Relaxed structures from a DFT study of the ligand transfer O* + PCl3 → O-PCl2* + Cl*, which hands Cl to a top Zn atom (originally bonded to 3 O) on bare wurtzite ZnO(10-10)

They can include metastable forms and reference structures, such as a clean host or a free molecule. Learned potentials proposed many of the starting structures, and made any amorphous part.

A slab (Cl3O64PZn64), relaxed in r2SCAN+rVV10 with the first 64 atoms held:
132
Lattice="12.232 0 0 -5.4269 10.9622 0 0 0 27.5" pbc="T T F"
O 2.527 0.332 6
O 8.643 0.332 6
O 4.228 3.072 6
O 10.344 3.072 6
O -0.187 5.813 6
O 5.929 5.813 6
O 1.514 8.554 6
O 7.63 8.554 6
Zn 0.992 1.289 6.344
Zn 7.108 1.289 6.344
Zn 2.693 4.03 6.344
Zn 8.809 4.03 6.344
Zn -1.722 6.77 6.344
Zn 4.394 6.77 6.344
Zn -0.02 9.511 6.344
Zn 6.096 9.511 6.344
Zn 3.892 1.382 6.815
Zn 10.008 1.382 6.815
Zn -0.522 4.123 6.815
Zn 5.593 4.123 6.815
Zn 1.179 6.863 6.815
Zn 7.295 6.863 6.815
Zn -3.236 9.604 6.815
Zn 2.88 9.604 6.815
O 5.562 0.35 6.964
O 11.678 0.35 6.964
O 1.147 3.091 6.964
O 7.263 3.091 6.964
O 2.848 5.832 6.964
O 8.964 5.832 6.964
O -1.566 8.572 6.964
O 4.55 8.572 6.964
O 3.349 1.715 8.765
O 9.465 1.715 8.765
O -1.066 4.455 8.765
O 5.05 4.455 8.765
O 0.635 7.196 8.765
O 6.751 7.196 8.765
O -3.779 9.936 8.765
O 2.336 9.936 8.765
Zn 6.102 0.01 8.878
Zn 12.218 0.01 8.878
Zn 1.687 2.75 8.878
Zn 7.803 2.75 8.878
Zn 3.389 5.491 8.878
Zn 9.505 5.491 8.878
Zn -1.026 8.231 8.878
Zn 5.09 8.231 8.878
Zn 3.021 0.02 9.675
Zn 9.136 0.02 9.675
Zn 4.722 2.76 9.675
Zn 10.838 2.76 9.675
Zn 0.307 5.501 9.675
Zn 6.423 5.501 9.675
Zn 2.008 8.242 9.675
Zn 8.124 8.242 9.675
O 0.285 1.722 9.758
O 6.401 1.722 9.758
O 1.986 4.463 9.758
O 8.102 4.463 9.758
O -2.428 7.203 9.758
O 3.688 7.203 9.758
O -0.727 9.944 9.758
O 5.389 9.944 9.758
O 10.299 3.105 11.541
O -0.206 5.829 11.543
O 2.519 0.311 11.57
O 8.618 0.369 11.582
Zn 0.857 1.376 11.608
Zn 6.929 1.403 11.65
O 4.232 3.08 11.573
Zn 2.552 4.131 11.637
Zn 8.629 4.137 11.63
O 5.917 5.838 11.577
Zn -1.872 6.847 11.616
Zn 4.215 6.844 11.617
O 1.458 8.537 11.589
O 7.582 8.586 11.551
Zn -0.212 9.599 11.644
Zn 5.909 9.627 11.625
Zn -0.459 4.078 12.403
Zn 2.834 9.62 12.44
O 11.638 0.386 12.471
Zn 3.901 1.366 12.463
Zn 9.981 1.452 12.508
O 1.198 3.052 12.517
Zn 5.624 4.122 12.466
O 8.935 5.866 12.526
Zn 1.16 6.814 12.52
Zn 7.282 6.918 12.497
O 4.507 8.577 12.483
Zn -3.253 9.565 12.485
O 5.576 0.323 12.567
O 7.294 3.082 12.595
O 2.853 5.828 12.553
O -1.582 8.525 12.587
O -1.055 4.469 14.194
Zn 0.008 0.216 14.331
Zn 9.485 5.344 14.324
Zn 4.947 8.139 14.347
O -3.802 9.982 14.331
O 3.353 1.713 14.366
O 5.062 4.479 14.369
O 0.577 7.118 14.438
O 6.735 7.227 14.393
O 2.414 9.932 14.41
Zn 6.133 0.008 14.52
O 9.559 1.712 14.477
Zn 1.673 2.779 14.493
Zn 3.356 5.489 14.507
Zn -1.006 8.256 14.458
Zn 7.845 2.718 14.56
Zn 4.89 2.669 14.974
Zn 6.6 5.424 14.996
Zn 2.088 8.123 15.019
Zn 4.024 10.83 14.977
Zn -2.263 10.875 15.007
O 5.613 9.815 15.176
O 6.428 1.707 15.325
O 0.293 1.762 15.316
Zn -1.248 2.845 15.319
O 2.009 4.454 15.294
O 8.143 4.464 15.327
Zn 0.355 5.327 15.294
O 3.661 7.195 15.334
O -0.702 9.919 15.295
Zn 7.376 8.749 15.41
O -2.297 7.023 15.511
P -2.461 6.799 17.041
Cl -0.927 4.41 17.134
Cl -3.968 8.695 17.464
Cl -0.809 7.772 17.827

A slab (Cl3O64PZn64), relaxed in r2SCAN+rVV10 with the first 64 atoms held:
132
Lattice="12.232 0 0 -5.4269 10.9622 0 0 0 27.5" pbc="T T F"
O 2.527 0.332 6
O 8.643 0.332 6
O 4.228 3.072 6
O 10.344 3.072 6
O -0.187 5.813 6
O 5.929 5.813 6
O 1.514 8.554 6
O 7.63 8.554 6
Zn 0.992 1.289 6.344
Zn 7.108 1.289 6.344
Zn 2.693 4.03 6.344
Zn 8.809 4.03 6.344
Zn -1.722 6.77 6.344
Zn 4.394 6.77 6.344
Zn -0.02 9.511 6.344
Zn 6.096 9.511 6.344
Zn 3.892 1.382 6.815
Zn 10.008 1.382 6.815
Zn -0.522 4.123 6.815
Zn 5.593 4.123 6.815
Zn 1.179 6.863 6.815
Zn 7.295 6.863 6.815
Zn -3.236 9.604 6.815
Zn 2.88 9.604 6.815
O 5.562 0.35 6.964
O 11.678 0.35 6.964
O 1.147 3.091 6.964
O 7.263 3.091 6.964
O 2.848 5.832 6.964
O 8.964 5.832 6.964
O -1.566 8.572 6.964
O 4.55 8.572 6.964
O 3.349 1.715 8.765
O 9.465 1.715 8.765
O -1.066 4.455 8.765
O 5.05 4.455 8.765
O 0.635 7.196 8.765
O 6.751 7.196 8.765
O -3.779 9.936 8.765
O 2.336 9.936 8.765
Zn 6.102 0.01 8.878
Zn 12.218 0.01 8.878
Zn 1.687 2.75 8.878
Zn 7.803 2.75 8.878
Zn 3.389 5.491 8.878
Zn 9.505 5.491 8.878
Zn -1.026 8.231 8.878
Zn 5.09 8.231 8.878
Zn 3.021 0.02 9.675
Zn 9.136 0.02 9.675
Zn 4.722 2.76 9.675
Zn 10.838 2.76 9.675
Zn 0.307 5.501 9.675
Zn 6.423 5.501 9.675
Zn 2.008 8.242 9.675
Zn 8.124 8.242 9.675
O 0.285 1.722 9.758
O 6.401 1.722 9.758
O 1.986 4.463 9.758
O 8.102 4.463 9.758
O -2.428 7.203 9.758
O 3.688 7.203 9.758
O -0.727 9.944 9.758
O 5.389 9.944 9.758
O -0.231 5.844 11.541
O 1.496 8.569 11.543
O 8.585 0.316 11.589
O 2.478 0.365 11.551
Zn 0.805 1.405 11.624
Zn 6.916 1.377 11.645
O 4.22 3.051 11.57
O 10.319 3.11 11.582
Zn 2.557 4.116 11.608
Zn 8.63 4.143 11.65
O 5.934 5.82 11.573
Zn -1.901 6.877 11.629
Zn 4.254 6.871 11.637
O 7.618 8.579 11.576
Zn -0.17 9.589 11.615
Zn 5.917 9.585 11.616
Zn 9.961 1.399 12.44
Zn 1.243 6.818 12.404
O 11.634 0.356 12.482
Zn 3.874 1.344 12.488
O 1.108 3.125 12.471
Zn 5.602 4.107 12.462
Zn -0.549 4.192 12.509
O 2.899 5.793 12.516
Zn 7.326 6.864 12.466
O -1.595 8.607 12.524
Zn 2.862 9.555 12.519
Zn -3.248 9.658 12.495
O 5.546 0.304 12.588
O 7.278 3.063 12.566
O 8.996 5.822 12.595
O 4.555 8.568 12.552
O 0.646 7.21 14.195
O 3.327 1.759 14.334
Zn 1.71 2.955 14.331
Zn -1.047 8.086 14.322
Zn 6.65 10.879 14.346
O 9.543 1.711 14.41
O 5.055 4.454 14.365
O 6.764 7.22 14.369
O 2.28 9.86 14.438
O -3.796 9.968 14.39
Zn 6.123 0.034 14.459
Zn 7.835 2.749 14.52
O -0.972 4.453 14.477
Zn 3.374 5.519 14.492
Zn 5.059 8.23 14.507
Zn -2.686 5.458 14.561
Zn -1.079 2.609 14.976
Zn 4.867 2.655 15.006
Zn 6.591 5.411 14.973
Zn -3.929 8.167 14.996
Zn 3.791 10.864 15.019
O 0.508 1.593 15.176
O 6.427 1.697 15.296
O 8.129 4.448 15.324
O 1.995 4.503 15.315
Zn 0.455 5.586 15.321
O -2.387 7.205 15.327
O 3.712 7.194 15.292
Zn 2.058 8.068 15.289
O 5.363 9.936 15.334
Zn 2.271 0.528 15.413
O -0.595 9.76 15.511
P -0.758 9.531 17.04
Cl 0.774 7.149 17.135
Cl 3.149 0.46 17.468
Cl 0.891 10.506 17.825

A slab (Cl3O64PZn64), relaxed in r2SCAN+rVV10 with the first 64 atoms held:
132
Lattice="12.232 0 0 -5.4269 10.9622 0 0 0 27.5" pbc="T T F"
O 2.527 0.332 6
O 8.643 0.332 6
O 4.228 3.072 6
O 10.344 3.072 6
O -0.187 5.813 6
O 5.929 5.813 6
O 1.514 8.554 6
O 7.63 8.554 6
Zn 0.992 1.289 6.344
Zn 7.108 1.289 6.344
Zn 2.693 4.03 6.344
Zn 8.809 4.03 6.344
Zn -1.722 6.77 6.344
Zn 4.394 6.77 6.344
Zn -0.02 9.511 6.344
Zn 6.096 9.511 6.344
Zn 3.892 1.382 6.815
Zn 10.008 1.382 6.815
Zn -0.522 4.123 6.815
Zn 5.593 4.123 6.815
Zn 1.179 6.863 6.815
Zn 7.295 6.863 6.815
Zn -3.236 9.604 6.815
Zn 2.88 9.604 6.815
O 5.562 0.35 6.964
O 11.678 0.35 6.964
O 1.147 3.091 6.964
O 7.263 3.091 6.964
O 2.848 5.832 6.964
O 8.964 5.832 6.964
O -1.566 8.572 6.964
O 4.55 8.572 6.964
O 3.349 1.715 8.765
O 9.465 1.715 8.765
O -1.066 4.455 8.765
O 5.05 4.455 8.765
O 0.635 7.196 8.765
O 6.751 7.196 8.765
O -3.779 9.936 8.765
O 2.336 9.936 8.765
Zn 6.102 0.01 8.878
Zn 12.218 0.01 8.878
Zn 1.687 2.75 8.878
Zn 7.803 2.75 8.878
Zn 3.389 5.491 8.878
Zn 9.505 5.491 8.878
Zn -1.026 8.231 8.878
Zn 5.09 8.231 8.878
Zn 3.021 0.02 9.675
Zn 9.136 0.02 9.675
Zn 4.722 2.76 9.675
Zn 10.838 2.76 9.675
Zn 0.307 5.501 9.675
Zn 6.423 5.501 9.675
Zn 2.008 8.242 9.675
Zn 8.124 8.242 9.675
O 0.285 1.722 9.758
O 6.401 1.722 9.758
O 1.986 4.463 9.758
O 8.102 4.463 9.758
O -2.428 7.203 9.758
O 3.688 7.203 9.758
O -0.727 9.944 9.758
O 5.389 9.944 9.758
O 5.906 5.811 11.546
O 7.595 8.593 11.543
O 2.503 0.307 11.599
O 8.596 0.372 11.554
Zn 0.847 1.39 11.618
O 4.242 3.084 11.598
O 10.332 3.106 11.576
Zn 2.553 4.116 11.64
Zn 8.634 4.117 11.626
O -0.204 5.82 11.552
Zn 4.232 6.841 11.615
Zn -1.856 6.871 11.608
O 1.443 8.557 11.557
Zn -0.226 9.611 11.645
Zn 5.915 9.61 11.626
Zn 6.911 1.418 11.651
Zn 9.984 1.401 12.447
Zn 7.312 6.867 12.419
Zn 2.818 9.626 12.421
O 11.664 0.364 12.507
Zn 3.897 1.368 12.476
O 1.169 3.07 12.546
Zn -0.478 4.126 12.477
Zn 5.622 4.156 12.544
O 8.99 5.841 12.509
Zn 1.209 6.823 12.451
O 4.482 8.59 12.458
Zn -3.293 9.571 12.547
O 5.569 0.329 12.564
O 7.284 3.09 12.583
O 2.876 5.81 12.554
O -1.612 8.552 12.571
O 6.703 7.194 14.206
Zn 9.435 5.399 14.345
O 0.587 7.174 14.305
Zn 4.956 8.099 14.312
Zn 0.037 0.129 14.379
O 3.357 1.686 14.399
O 9.487 1.66 14.397
O -1.053 4.505 14.371
Zn -1.01 8.274 14.422
O 2.399 9.948 14.375
Zn 6.138 0.031 14.512
Zn 1.696 2.766 14.5
Zn 7.8 2.755 14.548
O 5.119 4.516 14.459
Zn 3.392 5.481 14.523
O -3.793 9.878 14.484
Zn -1.244 2.708 14.981
Zn 4.883 2.701 15.001
Zn 2.077 8.148 14.984
Zn 4.024 10.782 14.954
Zn -2.24 10.848 15.056
Zn 0.446 5.444 15.246
O 5.603 9.785 15.18
O 0.296 1.739 15.318
O 6.415 1.717 15.332
O 2.015 4.443 15.297
O 8.138 4.465 15.321
Zn 6.594 5.564 15.296
O 3.632 7.21 15.31
O -0.661 9.908 15.294
Zn 7.342 8.584 15.442
O -2.329 7.093 15.491
P -2.34 6.818 17.03
Cl 6.864 7.154 17.161
Cl -0.12 6.382 17.359
Cl -2.304 8.749 17.819

A slab (Cl3O64PZn64), relaxed in r2SCAN+rVV10 with the first 64 atoms held:
132
Lattice="12.232 0 0 -5.4269 10.9622 0 0 0 27.5" pbc="T T F"
O 2.527 0.332 6
O 8.643 0.332 6
O 4.228 3.072 6
O 10.344 3.072 6
O -0.187 5.813 6
O 5.929 5.813 6
O 1.514 8.554 6
O 7.63 8.554 6
Zn 0.992 1.289 6.344
Zn 7.108 1.289 6.344
Zn 2.693 4.03 6.344
Zn 8.809 4.03 6.344
Zn -1.722 6.77 6.344
Zn 4.394 6.77 6.344
Zn -0.02 9.511 6.344
Zn 6.096 9.511 6.344
Zn 3.892 1.382 6.815
Zn 10.008 1.382 6.815
Zn -0.522 4.123 6.815
Zn 5.593 4.123 6.815
Zn 1.179 6.863 6.815
Zn 7.295 6.863 6.815
Zn -3.236 9.604 6.815
Zn 2.88 9.604 6.815
O 5.562 0.35 6.964
O 11.678 0.35 6.964
O 1.147 3.091 6.964
O 7.263 3.091 6.964
O 2.848 5.832 6.964
O 8.964 5.832 6.964
O -1.566 8.572 6.964
O 4.55 8.572 6.964
O 3.349 1.715 8.765
O 9.465 1.715 8.765
O -1.066 4.455 8.765
O 5.05 4.455 8.765
O 0.635 7.196 8.765
O 6.751 7.196 8.765
O -3.779 9.936 8.765
O 2.336 9.936 8.765
Zn 6.102 0.01 8.878
Zn 12.218 0.01 8.878
Zn 1.687 2.75 8.878
Zn 7.803 2.75 8.878
Zn 3.389 5.491 8.878
Zn 9.505 5.491 8.878
Zn -1.026 8.231 8.878
Zn 5.09 8.231 8.878
Zn 3.021 0.02 9.675
Zn 9.136 0.02 9.675
Zn 4.722 2.76 9.675
Zn 10.838 2.76 9.675
Zn 0.307 5.501 9.675
Zn 6.423 5.501 9.675
Zn 2.008 8.242 9.675
Zn 8.124 8.242 9.675
O 0.285 1.722 9.758
O 6.401 1.722 9.758
O 1.986 4.463 9.758
O 8.102 4.463 9.758
O -2.428 7.203 9.758
O 3.688 7.203 9.758
O -0.727 9.944 9.758
O 5.389 9.944 9.758
O 2.508 0.348 11.542
O 7.586 8.586 11.541
O 8.63 0.357 11.576
Zn 0.841 1.366 11.616
Zn 6.929 1.363 11.617
O 4.171 3.056 11.589
O 10.295 3.105 11.551
Zn 2.501 4.118 11.645
Zn 8.622 4.146 11.625
O -0.194 5.793 11.569
O 5.904 5.85 11.582
Zn -1.857 6.857 11.608
Zn 4.215 6.884 11.65
O 1.518 8.561 11.573
Zn -0.161 9.612 11.637
Zn 5.915 9.617 11.63
Zn 5.546 4.139 12.44
Zn -3.172 9.559 12.404
O 11.648 0.385 12.526
Zn 3.873 1.334 12.521
Zn 9.995 1.436 12.496
O 7.22 3.097 12.483
Zn -0.54 4.085 12.485
O 8.925 5.867 12.47
Zn 1.187 6.848 12.463
Zn 7.268 6.933 12.508
O -1.515 8.534 12.517
Zn 2.911 9.604 12.466
O 5.566 0.347 12.553
O 1.131 3.044 12.587
O 2.863 5.804 12.566
O 4.581 8.563 12.595
O -3.77 9.949 14.195
Zn 7.659 2.658 14.348
O -1.089 4.5 14.331
Zn -2.706 5.697 14.33
Zn 6.771 10.826 14.325
O 3.289 1.637 14.438
O 9.447 1.746 14.392
O 5.127 4.45 14.41
O 0.64 7.195 14.365
O 2.347 9.96 14.369
Zn 6.069 0.009 14.508
Zn 1.706 2.776 14.458
Zn 3.419 5.489 14.52
O 6.846 7.192 14.477
Zn -1.04 8.261 14.491
Zn 5.132 8.198 14.561
Zn 4.8 2.642 15.02
Zn 6.737 5.349 14.976
Zn 0.449 5.396 15.006
Zn 2.177 8.151 14.973
Zn 3.886 10.905 14.995
O 8.326 4.334 15.176
O 6.373 1.715 15.334
O 2.01 4.439 15.295
O -2.419 7.242 15.315
O 3.715 7.188 15.324
Zn -3.959 8.325 15.32
O -0.705 9.936 15.293
O 5.429 9.945 15.327
Zn -2.361 10.808 15.295
Zn 10.09 3.267 15.409
O 0.414 1.543 15.511
P 0.251 1.32 17.041
Cl -3.64 9.89 17.134
Cl -1.255 3.213 17.464
Cl 1.905 2.291 17.824

A slab (Cl3O64PZn64), relaxed in r2SCAN+rVV10 with the first 64 atoms held:
132
Lattice="12.232 0 0 -5.4269 10.9622 0 0 0 27.5" pbc="T T F"
O 2.527 0.332 6
O 8.643 0.332 6
O 4.228 3.072 6
O 10.344 3.072 6
O -0.187 5.813 6
O 5.929 5.813 6
O 1.514 8.554 6
O 7.63 8.554 6
Zn 0.992 1.289 6.344
Zn 7.108 1.289 6.344
Zn 2.693 4.03 6.344
Zn 8.809 4.03 6.344
Zn -1.722 6.77 6.344
Zn 4.394 6.77 6.344
Zn -0.02 9.511 6.344
Zn 6.096 9.511 6.344
Zn 3.892 1.382 6.815
Zn 10.008 1.382 6.815
Zn -0.522 4.123 6.815
Zn 5.593 4.123 6.815
Zn 1.179 6.863 6.815
Zn 7.295 6.863 6.815
Zn -3.236 9.604 6.815
Zn 2.88 9.604 6.815
O 5.562 0.35 6.964
O 11.678 0.35 6.964
O 1.147 3.091 6.964
O 7.263 3.091 6.964
O 2.848 5.832 6.964
O 8.964 5.832 6.964
O -1.566 8.572 6.964
O 4.55 8.572 6.964
O 3.349 1.715 8.765
O 9.465 1.715 8.765
O -1.066 4.455 8.765
O 5.05 4.455 8.765
O 0.635 7.196 8.765
O 6.751 7.196 8.765
O -3.779 9.936 8.765
O 2.336 9.936 8.765
Zn 6.102 0.01 8.878
Zn 12.218 0.01 8.878
Zn 1.687 2.75 8.878
Zn 7.803 2.75 8.878
Zn 3.389 5.491 8.878
Zn 9.505 5.491 8.878
Zn -1.026 8.231 8.878
Zn 5.09 8.231 8.878
Zn 3.021 0.02 9.675
Zn 9.136 0.02 9.675
Zn 4.722 2.76 9.675
Zn 10.838 2.76 9.675
Zn 0.307 5.501 9.675
Zn 6.423 5.501 9.675
Zn 2.008 8.242 9.675
Zn 8.124 8.242 9.675
O 0.285 1.722 9.758
O 6.401 1.722 9.758
O 1.986 4.463 9.758
O 8.102 4.463 9.758
O -2.428 7.203 9.758
O 3.688 7.203 9.758
O -0.727 9.944 9.758
O 5.389 9.944 9.758
O 8.572 0.347 11.547
O 2.483 0.365 11.543
O 1.495 8.558 11.546
Zn 0.805 1.387 11.628
Zn 6.9 1.39 11.639
O 4.203 3.052 11.597
O 10.297 3.109 11.56
Zn 2.545 4.134 11.618
Zn 8.604 4.143 11.65
O 5.946 5.825 11.595
O -0.201 5.851 11.578
Zn -1.898 6.871 11.638
Zn 4.256 6.854 11.638
O 7.619 8.555 11.55
Zn -0.159 9.604 11.609
Zn 5.946 9.585 11.613
Zn 9.935 1.407 12.438
Zn -3.208 9.604 12.437
Zn 2.93 9.561 12.411
O 11.6 0.373 12.461
Zn 3.823 1.355 12.536
O 1.13 3.106 12.503
Zn -0.549 4.147 12.451
Zn 5.6 4.112 12.471
O 2.87 5.814 12.545
Zn 1.221 6.869 12.482
Zn 7.325 6.898 12.542
O 4.591 8.547 12.547
O -1.529 8.584 12.546
O 5.505 0.337 12.559
O 7.263 3.058 12.584
O 8.978 5.82 12.562
O 2.307 9.928 14.24
O -3.847 9.955 14.213
Zn 6.637 10.854 14.316
Zn 6.146 0.064 14.38
O 9.508 1.717 14.398
Zn 1.723 2.88 14.376
O -1.04 4.404 14.405
O 5.055 4.445 14.39
O 0.678 7.248 14.382
Zn -1.06 8.149 14.404
O 3.327 1.666 14.473
Zn 7.811 2.749 14.544
Zn 3.385 5.517 14.502
Zn 9.486 5.472 14.519
O 6.816 7.264 14.453
Zn 5.093 8.227 14.519
Zn -1.099 2.565 14.963
Zn 4.877 2.65 15.023
Zn 0.449 5.464 15.022
Zn 6.585 5.454 15
Zn 3.768 10.876 15.028
O 0.488 1.573 15.186
O -2.428 7.194 15.242
Zn 2.17 8.218 15.218
O 6.42 1.669 15.341
O 8.102 4.446 15.331
O 1.994 4.482 15.323
O 3.719 7.189 15.303
Zn -3.93 8.32 15.27
O 5.336 9.947 15.329
Zn 2.23 0.384 15.441
O -0.449 9.768 15.561
P -0.262 9.781 17.111
Cl -3.431 9.942 17.182
Cl 2.003 9.572 17.255
Cl -0.564 7.803 17.674

A slab (Cl3O64PZn64), relaxed in r2SCAN+rVV10 with the first 64 atoms held:
132
Lattice="12.232 0 0 -5.4269 10.9622 0 0 0 27.5" pbc="T T F"
O 2.527 0.332 6
O 8.643 0.332 6
O 4.228 3.072 6
O 10.344 3.072 6
O -0.187 5.813 6
O 5.929 5.813 6
O 1.514 8.554 6
O 7.63 8.554 6
Zn 0.992 1.289 6.344
Zn 7.108 1.289 6.344
Zn 2.693 4.03 6.344
Zn 8.809 4.03 6.344
Zn -1.722 6.77 6.344
Zn 4.394 6.77 6.344
Zn -0.02 9.511 6.344
Zn 6.096 9.511 6.344
Zn 3.892 1.382 6.815
Zn 10.008 1.382 6.815
Zn -0.522 4.123 6.815
Zn 5.593 4.123 6.815
Zn 1.179 6.863 6.815
Zn 7.295 6.863 6.815
Zn -3.236 9.604 6.815
Zn 2.88 9.604 6.815
O 5.562 0.35 6.964
O 11.678 0.35 6.964
O 1.147 3.091 6.964
O 7.263 3.091 6.964
O 2.848 5.832 6.964
O 8.964 5.832 6.964
O -1.566 8.572 6.964
O 4.55 8.572 6.964
O 3.349 1.715 8.765
O 9.465 1.715 8.765
O -1.066 4.455 8.765
O 5.05 4.455 8.765
O 0.635 7.196 8.765
O 6.751 7.196 8.765
O -3.779 9.936 8.765
O 2.336 9.936 8.765
Zn 6.102 0.01 8.878
Zn 12.218 0.01 8.878
Zn 1.687 2.75 8.878
Zn 7.803 2.75 8.878
Zn 3.389 5.491 8.878
Zn 9.505 5.491 8.878
Zn -1.026 8.231 8.878
Zn 5.09 8.231 8.878
Zn 3.021 0.02 9.675
Zn 9.136 0.02 9.675
Zn 4.722 2.76 9.675
Zn 10.838 2.76 9.675
Zn 0.307 5.501 9.675
Zn 6.423 5.501 9.675
Zn 2.008 8.242 9.675
Zn 8.124 8.242 9.675
O 0.285 1.722 9.758
O 6.401 1.722 9.758
O 1.986 4.463 9.758
O 8.102 4.463 9.758
O -2.428 7.203 9.758
O 3.688 7.203 9.758
O -0.727 9.944 9.758
O 5.389 9.944 9.758
O 5.906 5.811 11.546
O 7.595 8.593 11.543
O 2.503 0.307 11.599
O 8.596 0.372 11.554
Zn 0.848 1.39 11.618
O 4.242 3.084 11.598
O 10.332 3.106 11.576
Zn 2.553 4.116 11.64
Zn 8.634 4.117 11.626
O -0.204 5.82 11.552
Zn 4.232 6.841 11.615
Zn -1.856 6.871 11.608
O 1.443 8.557 11.557
Zn -0.227 9.611 11.645
Zn 5.915 9.61 11.626
Zn 6.911 1.418 11.651
Zn 9.984 1.401 12.447
Zn 7.312 6.867 12.419
Zn 2.818 9.626 12.421
O 11.664 0.364 12.506
Zn 3.897 1.368 12.477
O 1.169 3.071 12.545
Zn -0.478 4.127 12.477
Zn 5.623 4.156 12.545
O 8.99 5.841 12.508
Zn 1.208 6.823 12.452
O 4.483 8.59 12.457
Zn -3.293 9.571 12.547
O 5.569 0.329 12.564
O 7.284 3.09 12.584
O 2.876 5.81 12.554
O -1.611 8.553 12.572
O 6.704 7.194 14.206
Zn 9.433 5.4 14.346
O 0.587 7.175 14.306
Zn 4.957 8.099 14.311
Zn 0.037 0.129 14.378
O 3.357 1.687 14.399
O 9.487 1.661 14.397
O -1.054 4.505 14.371
Zn -1.009 8.275 14.422
O 2.398 9.948 14.375
Zn 6.138 0.031 14.512
Zn 1.696 2.766 14.5
Zn 7.801 2.756 14.548
O 5.119 4.516 14.459
Zn 3.391 5.48 14.522
O -3.793 9.878 14.485
Zn -1.243 2.709 14.981
Zn 4.883 2.701 15
Zn 2.079 8.148 14.984
Zn 4.023 10.782 14.954
Zn -2.241 10.849 15.056
Zn 0.444 5.445 15.245
O 5.603 9.785 15.179
O 0.297 1.739 15.317
O 6.415 1.716 15.332
O 2.014 4.444 15.297
O 8.137 4.465 15.321
Zn 6.593 5.564 15.296
O 3.634 7.209 15.31
O -0.662 9.908 15.295
Zn 7.342 8.585 15.443
O -2.329 7.093 15.491
P -2.34 6.818 17.03
Cl 6.863 7.155 17.161
Cl -0.121 6.38 17.359
Cl -2.304 8.748 17.818
